Relaxed structures: I41/a CaWO4(001) on Fm-3m PrN(100)

1 cell of CaWO4(001) on 2 of PrN(100), with [010] along [001]; the film is strained by −0.4% and −0.4% in the plane and +0.1% along its normal. The learned potential PET-MAD placed the film on the substrate, for up to three pairs of terminations. DFT then relaxed up to 6 Å on each side of the interface, with the rest of the substrate held and the rest of the film rigid, and the same atoms of each slab alone.

The interface (7 Ca, 18 N, 28 O, 18 Pr and 7 W atoms), relaxed in r2SCAN+rVV10:
78
Lattice="3.6786 3.6786 0 -3.6786 3.6786 0 0 0 56" pbc="T T F"
Pr 0.002 0.002 6.85
Pr 0.002 3.68 6.85
N -1.843 5.51 6.959
N 1.835 5.51 6.959
N -0.003 0.002 9.325
N -0.002 3.681 9.325
Pr -1.838 1.839 9.416
Pr -1.838 5.518 9.416
Pr 0 0 12.048
N -1.839 1.839 12.048
N 1.839 1.839 12.048
Pr 0 3.679 12.048
N 0 0 14.65
Pr -1.839 1.839 14.65
Pr 1.839 1.839 14.65
N 0 3.679 14.65
Pr 0 0 17.251
N -1.839 1.839 17.251
N 1.839 1.839 17.251
Pr 0 3.679 17.251
N 0 0 19.852
Pr -1.839 1.839 19.852
Pr 1.839 1.839 19.852
N 0 3.679 19.852
Pr 0 0 22.453
N -1.839 1.839 22.453
N 1.839 1.839 22.453
Pr 0 3.679 22.453
Pr -1.838 1.838 25.075
N -3.661 3.686 25.096
N -0.017 3.673 25.095
Pr -1.839 5.513 25.072
N 1.865 1.935 27.534
Pr 0.015 3.676 27.627
N 1.808 5.449 27.55
Pr -0.01 7.345 27.627
O -0.373 3.57 30.216
O -3.308 3.939 30.211
W -1.841 3.766 31.194
Ca 1.839 3.774 31.167
O -2.102 2.232 32.109
O -1.576 5.307 32.099
O -0.268 0.444 32.988
O 0.268 3.42 32.99
W -0.004 1.932 33.955
Ca -0.004 5.611 33.956
O 1.467 1.638 34.929
O -1.475 2.225 34.929
O 3.307 3.494 35.794
O 0.363 4.049 35.794
Ca -1.843 3.77 36.775
W 1.835 3.769 36.777
O -1.561 1.565 37.755
O 1.562 2.293 37.758
O -3.4 3.403 38.613
O -0.276 4.134 38.609
Ca -0.004 1.93 39.593
W -0.004 5.608 39.592
O 2.201 2.21 40.572
O 1.469 5.331 40.575
O 0.363 0.37 41.429
O -0.371 3.494 41.428
W -1.844 3.769 42.412
Ca 1.836 3.77 42.409
O -2.116 2.293 43.392
O -1.561 5.244 43.39
O -0.301 0.457 44.271
O 0.301 3.402 44.274
W -0.004 1.93 45.239
Ca -0.004 5.609 45.267
O 1.479 1.655 46.2
O -1.487 2.207 46.2
O 3.385 3.49 47.128
O 0.285 4.051 47.126
Ca -1.845 3.769 48.005
W 1.834 3.768 48.029
O 1.634 2.317 49.011
O 2.032 5.216 49.014

The strained slab of I41/a CaWO4(001) alone (7 Ca, 28 O and 7 W atoms), relaxed in r2SCAN+rVV10:
42
Lattice="3.6786 3.6786 0 -3.6786 3.6786 0 0 0 32" pbc="T T F"
O -0.409 3.579 6.6
O -3.277 3.962 6.6
W -1.843 3.769 7.604
Ca 1.836 3.768 7.603
O -2.11 2.21 8.501
O -1.576 5.326 8.505
O -0.263 0.437 9.391
O 0.259 3.42 9.39
Ca -0.001 5.607 10.349
W 0 1.928 10.353
O 1.467 1.637 11.331
O -1.468 2.221 11.329
O 3.312 3.49 12.202
O 0.367 4.045 12.202
Ca -1.838 3.766 13.183
W 1.84 3.765 13.185
O -1.557 1.561 14.163
O 1.567 2.29 14.165
O -3.395 3.4 15.021
O -0.271 4.13 15.017
Ca 0.001 1.927 16.001
W 0.001 5.604 15.999
O 2.205 2.207 16.98
O 1.473 5.328 16.983
O 0.367 0.367 17.837
O -0.367 3.49 17.836
W -1.839 3.765 18.819
Ca 1.84 3.766 18.817
O -2.112 2.29 19.8
O -1.557 5.24 19.797
O -0.296 0.454 20.679
O 0.306 3.399 20.682
W 0.001 1.926 21.646
Ca 0 5.606 21.674
O 1.484 1.651 22.607
O -1.483 2.203 22.608
O 3.389 3.487 23.536
O 0.29 4.048 23.534
Ca -1.84 3.766 24.412
W 1.838 3.765 24.437
O 1.638 2.313 25.419
O 2.037 5.213 25.422
